Relaxed surfaces of CaAuSi3 (I4mm)

Miller indices refer to the conventional cell with roughly a = 4.3 Å, c = 9.8 Å. A slab's termination, or an adsorbate's site, needn't be the most stable one. Unless it was free, the lattice is the bulk crystal's, which may come from another functional.

A (112) slab (6 Au, 6 Ca and 18 Si atoms), relaxed in r2SCAN with the first 10 atoms held:
30
Lattice="5.8131 0 0 0 6.1129 0 0 0 29.3029" pbc="T T F"
Au 5.675 0 12.71
Si 3.786 1.528 13.338
Si 3.786 4.585 13.338
Ca 0.947 3.056 13.38
Si 1.939 0 13.993
Au 4.068 3.056 15.31
Si 2.179 1.528 15.938
Si 2.179 4.585 15.938
Ca 5.153 0 15.98
Si 0.332 3.056 16.593
Au 2.905 0 7.856
Si 1.132 1.788 7.945
Si 1.132 4.325 7.945
Ca 4.056 3.056 8.315
Si 5.22 0 8.593
Au 1.458 3.056 10.179
Si 5.428 1.464 10.686
Si 5.428 4.649 10.686
Ca 2.554 0 10.845
Si 3.568 3.056 11.403
Au 2.44 0 17.904
Ca 3.593 3.056 18.512
Si 0.568 1.539 18.567
Si 0.568 4.574 18.567
Si 4.528 0 19.188
Au 1.054 3.056 20.565
Ca 2.035 0 21.09
Si 4.943 1.461 21.139
Si 4.943 4.652 21.139
Si 3.252 3.056 21.606

A (100) slab (6 Au, 6 Ca and 18 Si atoms), relaxed in r2SCAN:
30
Lattice="4.3225 0 0 0 9.8896 0 0 0 25.8262" pbc="T T F"
Si 2.161 7.332 7.479
Si 0 6.16 7.576
Si 2.161 2.447 7.84
Au 0 3.745 7.774
Ca 0 9.733 7.755
Si 0 2.275 9.689
Si 0 7.298 9.717
Si 2.161 1.026 9.77
Ca 2.161 4.994 9.75
Au 2.161 8.504 9.771
Au 0 3.578 11.802
Si 2.161 2.335 11.872
Si 0 6.005 11.858
Si 2.161 7.222 11.899
Ca 0 9.803 11.851
Si 0 2.277 13.928
Si 2.161 1.06 13.969
Ca 2.161 4.858 13.975
Si 0 7.28 13.954
Au 2.161 8.523 14.024
Ca 0 0.049 16.076
Si 2.161 2.354 16.109
Au 0 3.559 16.055
Si 0 5.971 16.056
Si 2.161 7.22 16.137
Si 0 7.391 17.987
Ca 2.161 4.788 18.071
Au 2.161 8.69 18.053
Si 2.161 1.215 18.25
Si 0 2.388 18.347

A (110) slab (5 Au, 5 Ca and 15 Si atoms), relaxed in r2SCAN with the first 10 atoms held:
25
Lattice="5.8131 0 0 -2.5991 5.1997 0 0 0 28.774" pbc="T T F"
Ca 5.768 0.028 12.095
Si 2.554 2.015 12.095
Au 0.477 3.298 12.095
Si 2.794 0.07 13.623
Si 4.401 2.67 13.623
Au 4.683 0.698 15.151
Ca 1.562 2.628 15.151
Si -1.653 4.615 15.151
Si 2.794 0.07 16.679
Si 4.401 2.67 16.679
Si -1.091 2.892 7.756
Si 0.14 4.882 7.756
Au 4.603 0.748 9.071
Ca 1.727 2.526 9.061
Si -1.782 4.695 9.104
Si 2.749 0.051 10.582
Si 4.397 2.718 10.582
Ca 5.785 0.017 18.121
Au 0.461 3.308 18.237
Si 2.575 2.001 18.264
Si 2.735 0.04 19.869
Si 4.401 2.736 19.869
Au 4.846 0.598 20.978
Ca 1.567 2.625 21.064
Si -1.571 4.564 21.387

A (101) slab (8 Au, 8 Ca and 24 Si atoms), relaxed in r2SCAN with the first 18 atoms held:
40
Lattice="5.8131 0 0 -2.5991 8.0253 0 0 0 30.8627" pbc="T T F"
Si 1.187 1.853 12.429
Si 2.794 5.865 12.429
Au 3.076 3.424 12.94
Au -1.13 7.437 12.94
Si -0.661 2.593 13.918
Si 0.947 6.605 13.918
Si 5.393 0.168 14.409
Si 1.187 4.181 14.409
Ca 2.554 1.305 15.431
Ca -1.652 5.318 15.431
Si -0.42 2.496 16.39
Si 1.187 6.509 16.39
Au 5.675 0.055 16.901
Au 1.469 4.068 16.901
Si 3.546 3.236 17.879
Si -0.661 7.249 17.879
Si 3.786 0.812 18.37
Si -0.42 4.825 18.37
Ca 5.656 0.094 7.969
Si 2.745 1.296 8.552
Si -1.496 5.277 8.781
Au 4.599 2.811 9.146
Au 0.318 6.938 9.127
Si 0.933 2.043 9.942
Si 2.336 5.943 9.917
Si 2.692 3.626 10.443
Si -1.627 7.418 10.541
Ca 4.13 0.69 11.551
Ca -0.045 4.658 11.553
Ca 2.596 5.919 19.344
Ca 0.969 1.949 19.363
Si -0.372 7.107 20.312
Si 3.879 3.096 20.378
Au 4.126 0.671 20.831
Au -0.051 4.651 20.847
Si -2.165 7.864 21.73
Si 2.046 3.797 21.8
Si 2.209 1.407 22.308
Si 3.847 5.466 22.359
Ca 1.006 6.572 22.946

A (213) slab (7 Au, 7 Ca and 21 Si atoms), relaxed in r2SCAN with the first 13 atoms held:
35
Lattice="5.8131 0 0 1.607 9.5308 0 0 0 26.4485" pbc="T T F"
Au 3.076 5.362 11.034
Si 1.187 3.721 11.222
Si 1.187 6.661 12.055
Si 5.153 5.012 12.268
Ca 4.161 8.12 12.513
Au 1.469 1.713 12.701
Si 5.393 0.071 12.889
Si 5.393 3.011 13.723
Si 3.546 1.363 13.936
Ca 2.554 4.47 14.18
Au 1.469 7.594 14.369
Si 5.393 5.952 14.557
Si 5.393 8.892 15.39
Ca 5.657 0.36 7.858
Si 2.637 1.527 8.108
Au 4.495 3.227 8.187
Si 2.749 4.95 8.469
Si 1.007 3.093 8.835
Ca 5.694 5.92 9.32
Si 2.8 7.228 9.264
Au 4.644 8.946 9.407
Si 1.195 0.808 10.399
Si 6.817 8.568 10.517
Ca 4.157 2.227 10.953
Si 3.524 7.19 15.573
Ca 0.997 0.803 15.717
Au 5.706 3.943 16.067
Si 3.89 2.201 16.284
Si 3.831 5.279 17.184
Si 2.023 3.461 17.265
Ca 6.878 6.625 17.394
Au 4.318 0.128 17.704
Si 4.031 7.832 17.844
Si 2.391 1.447 18.519
Si 2.333 9.362 18.608

A (111) slab (8 Au, 8 Ca and 24 Si atoms), relaxed in r2SCAN with the first 15 atoms held:
40
Lattice="6.1129 0 0 -3.0564 10.3511 0 0 0 26.3237" pbc="T T F"
Si 3.056 4.885 11.151
Si 1.528 0.882 11.513
Si 4.585 0.882 11.513
Au 0 7.277 11.89
Ca 3.056 8.495 12.267
Si 0 9.609 12.611
Si -1.528 5.606 12.973
Si 1.528 5.606 12.973
Au 0 1.65 13.35
Ca 3.056 2.869 13.727
Si 0 3.982 14.071
Si -1.528 10.33 14.433
Si 1.528 10.33 14.433
Au 3.056 6.374 14.81
Ca 0 7.593 15.187
Au 0 3.369 7.847
Ca 3.056 4.583 8.143
Si 0 5.745 8.199
Si 1.795 1.717 8.373
Si 4.318 1.717 8.373
Au 3.056 8.24 9.313
Si 0 0.289 9.472
Ca 0 9.367 9.452
Si -1.446 6.482 9.936
Si 1.446 6.482 9.936
Au 3.056 2.533 10.484
Ca 0 3.724 10.887
Si 3.056 8.705 15.472
Si 1.528 4.727 15.904
Si 4.585 4.727 15.904
Au 3.056 0.701 16.254
Ca 0 2.051 16.811
Si 3.056 3.012 16.863
Si -1.702 9.548 17.376
Si 1.702 9.548 17.376
Au 0 5.696 17.727
Ca 3.056 6.909 17.95
Si 0 8.087 18.278
Si 1.871 4.134 18.578
Si 4.242 4.134 18.578
